Relaxed crystal structures

CaAg2O4 (I41/a), relaxed in r2SCAN+U:
{"group": "I4_1/a", "origin": 2, "cell": {"a": 5.939, "c": 10.056}, "sites": [["Ag", "8c", 0, 0, 0], ["Ca", "4b", 0, 0.25, 0.625], ["O", "16f", 0.1488, 0.0456, 0.8233]]}

HfSnO4 (Cmmm), relaxed in r2SCAN+U:
{"group": "Cmmm", "cell": {"a": 6.779, "b": 6.831, "c": 3.201}, "sites": [["Hf", "2a", 0, 0, 0], ["Sn", "2c", 0.5, 0, 0.5], ["O", "4h", 0.1957, 0, 0.5], ["O", "4i", 0, 0.3062, 0]]}

HfSnO4 (P2/c), relaxed in r2SCAN+U:
{"group": "P2/c", "cell": {"a": 4.829, "b": 5.74, "c": 5.235, "beta": 88.89}, "sites": [["Hf", "2e", 0, 0.1734, 0.25], ["Sn", "2f", 0.5, 0.6666, 0.25], ["O", "4g", 0.2273, 0.1087, 0.9173], ["O", "4g", 0.2732, 0.3921, 0.4248]]}

Al2Si2O7 (C2/c), relaxed in r2SCAN+U:
{"group": "C2/c", "cell": {"a": 6.91, "b": 7.656, "c": 9.4, "beta": 111.5}, "sites": [["Al", "8f", 0.1753, 0.0743, 0.4782], ["Si", "8f", 0.2386, 0.2533, 0.7953], ["O", "4e", 0, 0.6817, 0.25], ["O", "8f", 0.1078, 0.0901, 0.1055], ["O", "8f", 0.2144, 0.4209, 0.106], ["O", "8f", 0.2192, 0.2685, 0.366]]}

Zn3In2Te6 (R3), relaxed in r2SCAN+U:
{"group": "R3", "cell": {"a": 7.548, "c": 21.58}, "sites": [["Zn", "9b", 0.0037, 0.3151, 0], ["In", "3a", 0, 0, 0.1633], ["In", "3a", 0, 0, 0.4972], ["Te", "3a", 0, 0, 0.2952], ["Te", "3a", 0, 0, 0.6283], ["Te", "3a", 0, 0, 0.9504], ["Te", "9b", -0.0001, 0.2996, 0.789]]}

Zn3In2Te6 (C2), relaxed in r2SCAN+U:
{"group": "C2", "cell": {"a": 13.815, "b": 6.175, "c": 8.759, "beta": 108.04}, "sites": [["Zn", "2b", 0, 0, 0.5], ["Zn", "4c", 0.1631, 0.4678, 0.3314], ["In", "4c", 0.3369, -0.0429, 0.1665], ["Te", "4c", 0.0093, 0.196, 0.2408], ["Te", "4c", 0.1519, 0.73, 0.0858], ["Te", "4c", 0.335, 0.2341, 0.4256]]}
